Relaxed structures from a DFT study of these cases:
- a Si dangling bond (backed by three C) with added O near the interface of SiO2 on the polar faces of 4H-SiC
- a Si dangling bond (backed by three C) near the interface of SiO2 on the polar faces of 4H-SiC

They can include metastable forms and reference structures, such as a clean host or a free molecule. Learned potentials proposed many of the starting structures, and made any amorphous part.

A periodic cell (C91H7O64Si120, net moment 1 μB), relaxed in r2SCAN:
282
Lattice="11.0972 0 0 -0.4268 11.089 0 -0.8096 0.6209 25.9901" pbc="T T T"
C 4.06 4.634 0.502
C 4.932 1.633 0.644
C 3.17 7.623 0.624
C 7.961 1.039 0.733
C 0.972 5.299 0.724
C 6.158 6.861 0.697
C 8.276 9.025 0.697
C 10.851 0.109 0.758
C 1.886 2.38 0.755
C 10.014 3.049 0.781
C 7.033 3.887 0.773
C 9.183 6.065 0.811
C 0.183 8.287 0.799
C 5.303 9.814 0.779
C 2.317 10.558 0.754
Si 3.625 2.896 1.23
Si 2.754 5.851 1.167
Si 6.596 2.173 1.344
Si 5.738 5.128 1.29
Si 7.853 7.319 1.347
Si 4.877 8.083 1.329
Si 1.895 8.816 1.338
Si 7.033 10.319 1.266
Si 1.459 0.659 1.374
Si 0.605 3.577 1.379
Si 8.738 4.315 1.385
Si -0.225 6.583 1.431
Si 9.983 9.497 1.372
Si 4.033 11.041 1.357
Si 9.633 1.362 1.49
C 2.751 5.84 3.123
C 6.595 2.148 3.232
C 3.62 2.896 3.16
C 5.729 5.109 3.192
C 7.876 7.316 3.231
C 4.878 8.069 3.214
C 1.905 8.803 3.228
C 7.034 10.309 3.188
C 4.035 11.033 3.238
C 1.468 0.666 3.256
C 9.602 1.385 3.326
C 0.619 3.606 3.259
C 8.736 4.353 3.259
C -0.221 6.569 3.285
C 10 9.518 3.255
Si 5.31 3.384 3.839
Si 2.341 4.123 3.818
Si 4.449 6.338 3.821
Si 1.497 7.069 3.848
Si 6.592 8.568 3.834
Si 6.171 0.426 3.858
Si 3.184 1.176 3.853
Si 0.21 1.893 3.917
Si 8.299 2.63 3.887
Si 10.445 4.841 3.889
Si 7.438 5.591 3.852
Si 9.582 7.802 3.885
Si 3.607 9.304 3.862
Si 0.619 10.024 3.877
Si 8.726 10.748 3.895
C 5.313 3.378 5.742
C 2.343 4.122 5.732
C 7.442 5.593 5.745
C 4.454 6.34 5.727
C 1.493 7.071 5.746
C 6.59 8.562 5.735
C 6.17 0.414 5.752
C 3.184 1.17 5.758
C 0.201 1.895 5.794
C 8.298 2.629 5.769
C 10.443 4.847 5.769
C 9.585 7.805 5.77
C 3.608 9.301 5.758
C 0.622 10.027 5.773
C 8.725 10.752 5.778
Si 1.482 0.666 6.404
Si 9.579 1.393 6.388
Si 6.586 2.135 6.377
Si 3.613 2.89 6.386
Si 0.64 3.626 6.382
Si 8.728 4.359 6.374
Si 5.73 5.108 6.361
Si 2.763 5.841 6.381
Si -0.216 6.576 6.372
Si 7.865 7.325 6.364
Si 4.885 8.064 6.371
Si 1.908 8.796 6.389
Si 10.011 9.53 6.399
Si 7.016 10.275 6.396
Si 4.037 11.023 6.39
C 5.727 5.11 8.246
C 7.863 7.331 8.242
C 1.479 0.668 8.296
C 9.578 1.391 8.261
C 6.582 2.126 8.261
C 3.614 2.884 8.287
C 0.645 3.627 8.262
C 8.732 4.357 8.253
C 2.76 5.84 8.282
C -0.212 6.581 8.252
C 4.886 8.062 8.267
C 1.907 8.796 8.282
C 10.011 9.534 8.285
C 7.015 10.279 8.289
C 4.034 11.019 8.288
Si 6.993 3.857 8.843
Si 9.163 6.113 8.833
Si 7.875 0.917 8.92
Si 4.884 1.65 8.941
Si 1.91 2.399 8.93
Si 10.04 3.106 8.857
Si 4.034 4.607 8.921
Si 1.054 5.345 8.915
Si 6.164 6.83 8.893
Si 3.188 7.564 8.92
Si 0.198 8.302 8.906
Si 8.297 9.045 8.91
Si 5.309 9.783 8.925
Si 2.332 10.521 8.922
Si -0.664 11.265 8.915
C 10.052 3.095 10.72
C 6.986 3.848 10.695
C 9.16 6.12 10.687
C 7.878 0.922 10.831
C 1.906 2.407 10.838
C 4.038 4.606 10.83
C 1.052 5.343 10.83
C 6.164 6.828 10.79
C 3.191 7.565 10.828
C 0.193 8.297 10.799
C 8.295 9.044 10.806
C 5.309 9.782 10.829
C 2.326 10.521 10.814
C -0.669 11.272 10.809
C 4.881 1.648 10.869
Si 8.732 4.353 11.117
Si 1.47 0.672 11.423
Si 5.771 5.09 11.399
Si -0.255 6.566 11.396
Si 7.876 7.301 11.403
Si 1.897 8.795 11.432
Si 10.011 9.543 11.414
Si 7.019 10.28 11.449
Si 9.586 1.425 11.464
Si 6.606 2.162 11.46
Si 3.602 2.896 11.505
Si 0.603 3.62 11.471
Si 2.767 5.841 11.464
Si 4.9 8.058 11.47
Si 4.023 10.997 11.486
C 8.738 4.338 12.841
C 1.474 0.67 13.28
C 5.814 5.076 13.278
C -0.315 6.533 13.311
C 7.887 7.273 13.299
C 1.876 8.782 13.315
C 10.012 9.557 13.287
C 7.016 10.281 13.336
C 9.582 1.453 13.443
C 6.618 2.175 13.394
C 0.566 3.627 13.428
C 2.785 5.852 13.379
C 4.913 8.053 13.411
C 4.019 10.978 13.407
C 3.586 2.911 13.459
Si 7.632 5.438 13.814
Si 8.352 2.878 13.898
Si 10.192 4.791 13.879
Si 4.561 6.297 13.938
Si 1.428 7.057 13.898
Si 9.576 7.822 13.88
Si 0.613 10.037 13.912
Si 8.723 10.781 13.947
Si 6.166 0.428 13.977
Si 3.162 1.142 13.972
Si 0.225 1.871 14.01
Si 5.345 3.409 13.974
Si 6.648 8.532 13.978
Si 3.558 9.217 14.038
Si 2.259 4.176 14.057
C 8.713 4.406 15.166
O 0.881 6.947 15.422
O 9.458 7.955 15.5
O 6.051 0.441 15.594
O 2.96 1.028 15.605
O 5.5 3.62 15.608
O 4.817 6.164 15.564
O 6.937 8.596 15.616
O 0.668 10.219 15.554
O 8.709 10.538 15.581
O 0.429 1.663 15.671
O 2.081 4.386 15.682
O 3.324 8.958 15.655
Si 1.534 0.55 16.239
Si 8.438 9.032 16.155
H 8.694 4.45 16.252
Si 5.197 4.913 16.54
H 10.397 1.75 17.106
Si 2.414 5.124 17.091
O 2.505 6.742 17.057
Si 3.082 8.258 17.112
Si 6.22 0.759 17.156
O 7.443 1.802 17.317
O 3.901 4.589 17.45
O 6.298 5.275 17.662
O 8.723 8.987 17.72
O 4.882 1.461 17.759
O 4.543 8.206 17.787
O 1.232 11.505 17.839
O 6.088 10.421 17.881
O 10.007 1.526 17.963
O 2.082 9.094 18.074
O 1.505 4.603 18.325
Si 8.601 2.164 18.389
O 8.732 3.784 18.522
Si 5.579 9.081 18.647
O 8.946 6.497 18.702
Si 8.381 7.999 18.95
Si 1.475 10.32 18.947
O 6.768 8.069 19.062
Si 4.552 2.226 19.156
O 2.99 2.616 19.28
Si 5.89 5.042 19.258
O 5.495 3.487 19.428
Si 8.706 5.09 19.485
Si 1.882 3.722 19.649
H 4.842 5.943 19.727
O 0.057 10.017 19.65
O 8.146 1.464 19.779
O 4.851 9.567 19.991
O 7.234 5.236 20.143
O 0.526 3.015 20.19
O 2.498 10.663 20.178
O 4.952 1.173 20.308
O 9.038 8.597 20.286
O 9.806 4.888 20.645
Si 4.05 10.772 20.682
Si 10.085 9.702 20.82
O 2.434 4.668 20.876
Si 8.664 1.179 21.277
Si -0.517 3.617 21.291
O 9.251 11.001 21.309
O 9.52 2.489 21.723
O 1.051 6.713 21.753
O -0.236 9.039 22.081
O 7.349 0.941 22.215
Si 1.651 5.262 22.173
O 4.515 10.673 22.233
O 0.411 4.229 22.495
Si 0.191 7.648 22.758
Si 5.622 11.528 23.07
O 9.964 6.802 23.202
O 2.532 5.524 23.507
O 5.224 1.576 23.838
O 8.834 4.462 24.098
O 1.137 7.922 24.05
O 4.098 3.702 24.22
O 9.767 2.033 24.313
O 5.082 5.988 24.311
O 3.935 8.178 24.267
O 6.677 8.246 24.277
O 2.39 10.116 24.333
O 8.71 10.375 24.33
O 6.161 10.654 24.306
O 0 11.236 24.33
O 2.621 1.583 24.364
Si 9.591 5.879 24.469
Si 3.677 5.18 24.605
Si 4.072 2.207 24.75
Si 5.321 7.512 24.818
Si 2.441 8.56 24.765
Si 7.316 9.671 24.833
Si 1.5 11.318 24.901
Si 9.633 11.626 24.883
Si 8.8 3.122 25.042
O 7.448 2.139 25.324
O -0.092 5.664 25.283
O 8.549 6.765 25.352
H 0.994 3.012 25.65
H 6.255 4.496 25.669
H -0.646 8.861 25.693
H 4.462 10.446 25.676

A periodic cell (C91H7O64Si120, charge +1), relaxed in r2SCAN:
282
Lattice="11.0972 0 0 -0.4268 11.089 0 -0.8096 0.6209 25.9901" pbc="T T T"
C 4.059 4.639 0.499
C 4.933 1.638 0.65
C 3.169 7.628 0.628
C 7.959 1.045 0.743
C 0.971 5.304 0.731
C 6.158 6.866 0.703
C 8.275 9.032 0.705
C 10.85 0.117 0.765
C 1.885 2.386 0.762
C 10.012 3.054 0.788
C 7.032 3.893 0.782
C 9.184 6.07 0.816
C 0.182 8.293 0.807
C 5.304 9.819 0.786
C 2.318 10.564 0.76
Si 3.626 2.903 1.23
Si 2.754 5.856 1.168
Si 5.737 5.133 1.291
Si 4.877 8.088 1.331
Si 1.895 8.822 1.34
Si 7.032 10.325 1.273
Si 1.458 0.665 1.377
Si 6.595 2.179 1.351
Si 0.604 3.582 1.384
Si 8.737 4.321 1.391
Si -0.226 6.589 1.436
Si 7.853 7.325 1.351
Si 9.981 9.505 1.377
Si 4.034 11.047 1.361
Si 9.633 1.369 1.496
C 2.751 5.847 3.133
C 6.594 2.157 3.244
C 3.62 2.904 3.168
C 5.729 5.115 3.2
C 7.875 7.323 3.24
C 4.879 8.075 3.221
C 1.905 8.809 3.234
C 7.033 10.317 3.201
C 4.036 11.041 3.245
C 1.467 0.674 3.262
C 9.601 1.395 3.336
C 0.617 3.613 3.269
C 8.735 4.361 3.27
C -0.223 6.576 3.294
C 9.998 9.527 3.264
Si 5.31 3.392 3.845
Si 2.338 4.129 3.823
Si 4.451 6.343 3.826
Si 6.592 8.575 3.839
Si 6.17 0.437 3.866
Si 3.184 1.183 3.854
Si 0.209 1.9 3.923
Si 8.298 2.638 3.895
Si 10.444 4.848 3.896
Si 7.437 5.598 3.858
Si 1.495 7.076 3.851
Si 9.581 7.809 3.889
Si 3.608 9.311 3.86
Si 0.619 10.031 3.876
Si 8.725 10.76 3.901
C 2.337 4.129 5.746
C 4.46 6.344 5.74
C 6.592 8.571 5.748
C 6.169 0.43 5.77
C 3.183 1.177 5.763
C 0.2 1.901 5.806
C 8.297 2.64 5.784
C 5.313 3.387 5.756
C 10.44 4.854 5.784
C 7.444 5.6 5.761
C 1.49 7.077 5.755
C 9.583 7.815 5.778
C 3.611 9.309 5.758
C 0.622 10.035 5.775
C 8.723 10.771 5.789
Si 1.483 0.671 6.404
Si 9.58 1.412 6.403
Si 6.588 2.152 6.395
Si 3.611 2.897 6.384
Si 0.632 3.63 6.394
Si 8.727 4.365 6.385
Si 5.736 5.11 6.377
Si 2.764 5.85 6.379
Si -0.223 6.584 6.381
Si 7.867 7.332 6.371
Si 4.884 8.072 6.371
Si 1.912 8.805 6.378
Si 10.008 9.545 6.391
Si 7.015 10.287 6.398
Si 4.034 11.03 6.39
C 1.482 0.671 8.303
C 9.579 1.421 8.296
C 6.589 2.15 8.299
C 3.612 2.89 8.286
C 0.63 3.629 8.29
C 8.732 4.363 8.273
C 5.74 5.108 8.282
C 2.764 5.85 8.279
C -0.225 6.591 8.274
C 7.864 7.335 8.261
C 4.883 8.071 8.273
C 1.915 8.806 8.269
C 10.005 9.558 8.276
C 7.015 10.291 8.295
C 4.031 11.025 8.295
Si 7.877 0.926 8.928
Si 4.882 1.656 8.933
Si 1.911 2.401 8.923
Si 10.019 3.141 8.916
Si 7.028 3.875 8.904
Si 4.03 4.611 8.912
Si 1.063 5.351 8.902
Si 9.143 6.096 8.86
Si 6.158 6.843 8.894
Si 3.184 7.575 8.919
Si 0.204 8.336 8.868
Si 8.298 9.056 8.899
Si 5.309 9.791 8.922
Si 2.329 10.519 8.929
Si -0.664 11.285 8.912
C 9.131 6.096 10.738
C 0.199 8.355 10.736
C 7.883 0.93 10.845
C 1.915 2.403 10.828
C 10.025 3.147 10.842
C 7.041 3.873 10.814
C 4.029 4.605 10.818
C 1.059 5.356 10.803
C 6.151 6.842 10.793
C 3.183 7.573 10.843
C 8.297 9.058 10.801
C 5.31 9.79 10.83
C 2.32 10.508 10.842
C -0.67 11.302 10.81
C 4.882 1.646 10.852
Si -0.251 6.631 11.254
Si 1.473 0.677 11.427
Si 6.592 2.152 11.447
Si 8.752 4.391 11.401
Si 5.742 5.106 11.378
Si 7.861 7.323 11.381
Si 10.014 9.569 11.385
Si 7.017 10.285 11.445
Si 9.587 1.432 11.478
Si 3.614 2.887 11.484
Si 0.645 3.63 11.459
Si 2.764 5.848 11.461
Si 4.891 8.076 11.472
Si 1.877 8.776 11.472
Si 4.02 10.996 11.48
C -0.28 6.704 13.043
C 5.764 5.085 13.235
C 1.474 0.674 13.285
C 8.948 4.453 13.33
C 7.868 7.318 13.285
C 10.009 9.589 13.255
C 7.018 10.296 13.336
C 6.595 2.166 13.359
C 3.635 2.876 13.419
C 0.684 3.625 13.397
C 2.79 5.842 13.393
C 4.907 8.074 13.415
C 1.844 8.728 13.435
C 4.011 10.966 13.395
C 9.597 1.453 13.486
Si -0.385 5.075 13.848
Si 7.453 5.581 13.79
Si 9.591 7.853 13.79
Si 8.282 2.714 13.909
Si 4.541 6.328 13.937
Si 1.322 6.917 13.932
Si 0.602 10.044 13.932
Si 6.148 0.412 13.963
Si 3.172 1.131 13.967
Si 0.256 1.896 14.028
Si 5.34 3.412 13.981
Si 6.636 8.566 13.985
Si 8.729 10.769 13.953
Si 2.377 4.127 14.051
Si 3.549 9.222 14.07
C 8.247 4.298 14.89
O 0.486 5.863 15.109
O 9.544 7.93 15.425
O 4.904 6.215 15.539
O 6.056 0.449 15.568
O 2.972 1.012 15.596
O 5.412 3.646 15.61
O 6.995 8.558 15.605
O 0.636 10.236 15.57
O 8.743 10.501 15.575
O 0.462 1.695 15.684
O 2.361 4.214 15.683
H 8.941 4.553 15.693
O 3.386 9.048 15.697
Si 8.505 8.983 16.131
Si 1.551 0.556 16.255
Si 5.215 4.967 16.547
O 2.39 6.782 16.754
Si 2.426 5.159 17.015
Si 6.223 0.71 17.145
Si 3.06 8.242 17.086
H 10.442 1.728 17.166
O 7.46 1.738 17.302
O 3.933 4.821 17.516
O 6.366 5.254 17.635
O 4.89 1.411 17.745
O 8.789 8.918 17.688
O 4.488 8.11 17.826
O 6.064 10.338 17.804
O 1.261 11.482 17.846
O 10.005 1.442 17.979
O 2.038 9.036 18.058
O 1.507 4.649 18.248
Si 8.609 2.123 18.38
O 8.78 3.747 18.439
Si 5.568 9.018 18.619
O 8.973 6.453 18.657
Si 8.401 7.948 18.924
Si 1.474 10.278 18.949
O 6.784 8.023 18.995
Si 4.558 2.21 19.123
O 3.01 2.662 19.178
Si 5.939 5.011 19.235
O 5.527 3.456 19.358
Si 8.752 5.038 19.433
Si 1.902 3.76 19.576
O 0.051 9.997 19.644
H 4.924 5.925 19.74
O 8.128 1.47 19.78
O 4.894 9.563 19.966
O 0.569 3.013 20.118
O 7.291 5.164 20.113
O 2.517 10.598 20.164
O 4.912 1.17 20.298
O 9.043 8.551 20.262
O 9.85 4.844 20.591
Si 4.066 10.749 20.668
O 2.447 4.702 20.807
Si 10.073 9.669 20.81
Si -0.466 3.582 21.246
Si 8.67 1.165 21.271
O 9.217 10.957 21.28
O 9.583 2.446 21.689
O 1.054 6.709 21.74
Si 1.675 5.26 22.134
O -0.247 9.021 22.074
O 7.359 0.955 22.219
O 4.545 10.658 22.214
O 0.457 4.2 22.447
Si 0.196 7.635 22.755
Si 5.631 11.527 23.067
O 9.973 6.785 23.201
O 2.558 5.511 23.469
O 5.213 1.564 23.829
O 1.147 7.916 24.043
O 8.833 4.464 24.104
O 4.12 3.703 24.229
O 9.756 2.034 24.314
O 5.089 5.994 24.314
O 3.938 8.186 24.273
O 6.682 8.25 24.285
O 2.387 10.121 24.336
O 8.714 10.376 24.338
O 6.168 10.659 24.308
O 0 11.246 24.335
O 2.62 1.592 24.373
Si 9.593 5.878 24.475
Si 3.684 5.182 24.593
Si 4.077 2.207 24.752
Si 5.324 7.518 24.822
Si 2.442 8.565 24.765
Si 7.319 9.675 24.839
Si 1.5 11.325 24.905
Si 9.632 11.632 24.887
Si 8.794 3.126 25.047
O 7.44 2.146 25.334
O -0.09 5.665 25.291
O 8.556 6.77 25.359
H 0.993 3.02 25.657
H 6.255 4.5 25.678
H -0.649 8.866 25.701
H 4.464 10.452 25.683

A periodic cell (C91H7O64Si120, charge +1), relaxed in r2SCAN:
282
Lattice="11.0972 0 0 -0.4268 11.089 0 -0.8096 0.6209 25.9901" pbc="T T T"
C 4.067 4.643 0.496
C 4.94 1.643 0.648
C 3.176 7.633 0.621
C 7.967 1.049 0.738
C 0.98 5.309 0.725
C 6.164 6.87 0.697
C 8.281 9.037 0.7
C 10.858 0.121 0.76
C 1.895 2.391 0.758
C 10.02 3.059 0.784
C 7.04 3.897 0.778
C 9.191 6.075 0.812
C 0.19 8.298 0.799
C 5.31 9.823 0.783
C 2.326 10.569 0.756
Si 3.635 2.908 1.227
Si 2.763 5.861 1.161
Si 6.602 2.183 1.346
Si 5.744 5.137 1.285
Si 7.859 7.329 1.344
Si 4.883 8.091 1.325
Si 1.904 8.827 1.333
Si 7.039 10.33 1.266
Si 1.467 0.669 1.371
Si 0.613 3.587 1.377
Si 8.745 4.325 1.385
Si -0.217 6.593 1.427
Si 9.989 9.509 1.368
Si 4.042 11.052 1.358
Si 9.641 1.373 1.49
C 2.765 5.851 3.126
C 6.603 2.162 3.241
C 3.632 2.907 3.165
C 5.739 5.118 3.197
C 7.883 7.327 3.234
C 4.886 8.078 3.217
C 1.916 8.814 3.227
C 7.04 10.323 3.195
C 4.046 11.046 3.244
C 1.478 0.677 3.257
C 9.61 1.398 3.331
C 0.629 3.617 3.262
C 8.745 4.364 3.265
C -0.21 6.58 3.286
C 10.008 9.531 3.255
Si 5.321 3.396 3.845
Si 2.353 4.134 3.814
Si 4.464 6.346 3.825
Si 1.511 7.081 3.839
Si 6.598 8.582 3.83
Si 6.179 0.444 3.866
Si 3.194 1.187 3.852
Si 0.22 1.902 3.914
Si 8.306 2.641 3.889
Si 10.455 4.852 3.884
Si 7.446 5.601 3.851
Si 9.591 7.813 3.876
Si 3.618 9.316 3.858
Si 0.629 10.035 3.869
Si 8.734 10.761 3.891
C 2.36 4.134 5.732
C 4.478 6.345 5.747
C 1.513 7.082 5.739
C 6.596 8.581 5.735
C 6.179 0.442 5.777
C 3.194 1.182 5.762
C 0.212 1.903 5.795
C 8.307 2.643 5.781
C 5.326 3.391 5.761
C 10.456 4.857 5.772
C 7.455 5.602 5.757
C 9.595 7.817 5.763
C 3.622 9.314 5.758
C 0.633 10.038 5.769
C 8.731 10.767 5.777
Si 7.871 7.344 6.348
Si 1.494 0.674 6.4
Si 9.59 1.404 6.383
Si 6.6 2.164 6.406
Si 3.623 2.9 6.388
Si 0.659 3.635 6.367
Si 8.741 4.368 6.368
Si 5.754 5.108 6.387
Si 2.78 5.852 6.376
Si -0.197 6.592 6.35
Si 4.894 8.077 6.371
Si 1.923 8.809 6.378
Si 10.02 9.543 6.382
Si 7.022 10.294 6.393
Si 4.043 11.037 6.394
C 0.672 3.635 8.247
C -0.188 6.601 8.229
C 7.86 7.352 8.228
C 1.492 0.675 8.299
C 9.586 1.405 8.267
C 6.604 2.169 8.333
C 3.627 2.891 8.296
C 8.765 4.37 8.275
C 5.764 5.101 8.315
C 2.781 5.851 8.279
C 4.89 8.073 8.273
C 1.923 8.808 8.271
C 10.016 9.551 8.267
C 7.016 10.3 8.289
C 4.039 11.031 8.3
Si 10.087 3.11 8.832
Si 9.181 6.152 8.77
Si 7.883 0.927 8.935
Si 1.924 2.403 8.93
Si 7.063 3.885 8.929
Si 4.037 4.61 8.933
Si 1.075 5.354 8.892
Si 6.162 6.846 8.899
Si 3.19 7.576 8.925
Si 0.214 8.332 8.874
Si 8.3 9.068 8.885
Si 5.311 9.793 8.927
Si 2.335 10.521 8.934
Si -0.653 11.275 8.899
Si 4.887 1.657 8.957
C 9.171 6.183 10.611
C 10.123 3.096 10.711
C 7.872 0.935 10.847
C 1.913 2.404 10.844
C 4.003 4.603 10.837
C 1.049 5.357 10.801
C 6.141 6.833 10.792
C 3.174 7.57 10.846
C 0.192 8.338 10.755
C 8.284 9.063 10.775
C 5.296 9.785 10.832
C 2.306 10.502 10.844
C -0.674 11.288 10.785
C 4.86 1.631 10.876
C 7.011 3.861 10.991
Si 8.988 4.45 11.019
Si -0.25 6.62 11.296
Si 1.457 0.671 11.429
Si 9.591 1.423 11.448
Si 5.678 5.13 11.447
Si 7.854 7.331 11.351
Si 9.999 9.564 11.379
Si 7.003 10.28 11.446
Si 6.549 2.094 11.523
Si 3.599 2.882 11.515
Si 0.653 3.643 11.489
Si 2.742 5.851 11.48
Si 4.876 8.07 11.485
Si 1.865 8.772 11.481
Si 3.997 10.978 11.502
C 7.983 4.138 12.364
C -0.392 6.588 13.098
C 7.846 7.274 13.219
C 9.968 9.582 13.242
C 1.434 0.667 13.283
C 5.686 5.102 13.314
C 6.981 10.271 13.328
C 9.561 1.475 13.394
C 3.579 2.873 13.447
C 0.575 3.656 13.439
C 2.73 5.839 13.402
C 4.867 8.058 13.421
C 1.79 8.702 13.429
C 3.965 10.942 13.414
C 6.537 2.113 13.451
Si 7.527 5.452 13.605
Si 8.279 2.854 13.697
Si 9.531 7.836 13.773
Si 1.254 6.891 13.934
Si 0.556 10.033 13.928
Si 8.683 10.788 13.921
Si 6.105 0.374 14.009
Si 3.127 1.118 13.976
Si 0.197 1.894 14.011
Si 5.296 3.404 14.018
Si 4.48 6.325 13.983
Si 6.614 8.518 13.958
Si 2.306 4.13 14.067
Si 3.501 9.196 14.078
Si -0.513 5.066 14.191
C 8.791 4.459 14.713
O 0.518 5.963 15.217
O 9.501 7.938 15.406
O 8.703 10.514 15.547
O 2.921 1.009 15.601
O 5.452 3.669 15.64
O 4.8 6.226 15.592
O 6.968 8.539 15.577
O 0.597 10.223 15.567
O 5.584 11.43 15.614
O 0.396 1.672 15.668
O 2.313 4.218 15.7
O 3.333 9.004 15.7
H 8.685 4.476 15.803
Si 8.466 8.993 16.109
Si 1.496 0.549 16.25
Si 5.179 4.979 16.575
O 2.379 6.767 16.867
H 10.386 1.713 17.122
Si 2.4 5.142 17.051
Si 3.046 8.233 17.117
Si 6.204 0.693 17.168
O 7.434 1.734 17.293
O 3.903 4.762 17.539
O 4.87 1.413 17.748
O 6.327 5.293 17.661
O 8.742 8.925 17.669
O 4.488 8.127 17.833
O 1.219 11.491 17.842
O 6.064 10.351 17.883
O 9.984 1.462 17.965
O 2.041 9.061 18.079
O 1.479 4.605 18.272
Si 8.584 2.132 18.367
O 8.741 3.757 18.427
O 8.956 6.461 18.654
Si 5.553 9.017 18.659
Si 8.384 7.957 18.916
O 6.77 8.021 19.031
Si 1.461 10.303 18.953
Si 4.558 2.205 19.134
O 3.007 2.637 19.224
Si 5.922 5.016 19.259
O 5.526 3.454 19.366
Si 8.735 5.045 19.426
Si 1.889 3.731 19.602
O 0.042 10.015 19.65
O 8.119 1.483 19.775
H 4.897 5.91 19.781
O 4.85 9.531 20.006
O 7.281 5.173 20.124
O 0.561 2.983 20.155
O 9.04 8.563 20.248
O 2.499 10.64 20.17
O 4.942 1.156 20.294
O 9.846 4.839 20.571
Si 4.051 10.752 20.679
O 2.431 4.689 20.823
Si 10.062 9.681 20.807
Si 8.655 1.174 21.266
Si -0.485 3.584 21.254
O 9.206 10.968 21.282
O 9.554 2.459 21.702
O 1.053 6.718 21.74
Si 1.66 5.263 22.139
O -0.259 9.03 22.073
O 7.346 0.954 22.214
O 4.519 10.672 22.23
O 0.43 4.218 22.456
Si 0.194 7.647 22.749
Si 5.623 11.531 23.067
O 9.973 6.793 23.198
O 2.546 5.516 23.476
O 5.225 1.575 23.84
O 1.146 7.929 24.038
O 8.835 4.469 24.102
O 4.117 3.709 24.224
O 9.769 2.042 24.313
O 5.089 5.997 24.309
O 3.942 8.189 24.267
O 6.688 8.252 24.282
O 2.397 10.127 24.333
O 8.717 10.383 24.334
O 6.166 10.66 24.306
O 0.006 11.246 24.333
O 2.624 1.597 24.371
Si 9.599 5.883 24.47
Si 3.683 5.188 24.588
Si 4.08 2.214 24.75
Si 5.328 7.521 24.815
Si 2.446 8.569 24.756
Si 7.322 9.68 24.832
Si 1.507 11.329 24.9
Si 9.639 11.636 24.881
Si 8.803 3.13 25.042
O 7.451 2.149 25.331
O -0.083 5.668 25.285
O 8.563 6.775 25.356
H 1.005 3.024 25.652
H 6.261 4.504 25.673
H -0.638 8.871 25.693
H 4.469 10.455 25.68
